Relaxed crystal structures

CrPt (C2/m), relaxed in r2SCAN:
{"group": "C2/m", "cell": {"a": 4.701, "b": 2.874, "c": 4.601, "beta": 108.13}, "sites": [["Cr", "2a", 0, 0, 0], ["Pt", "2d", 0, 0.5, 0.5]]}
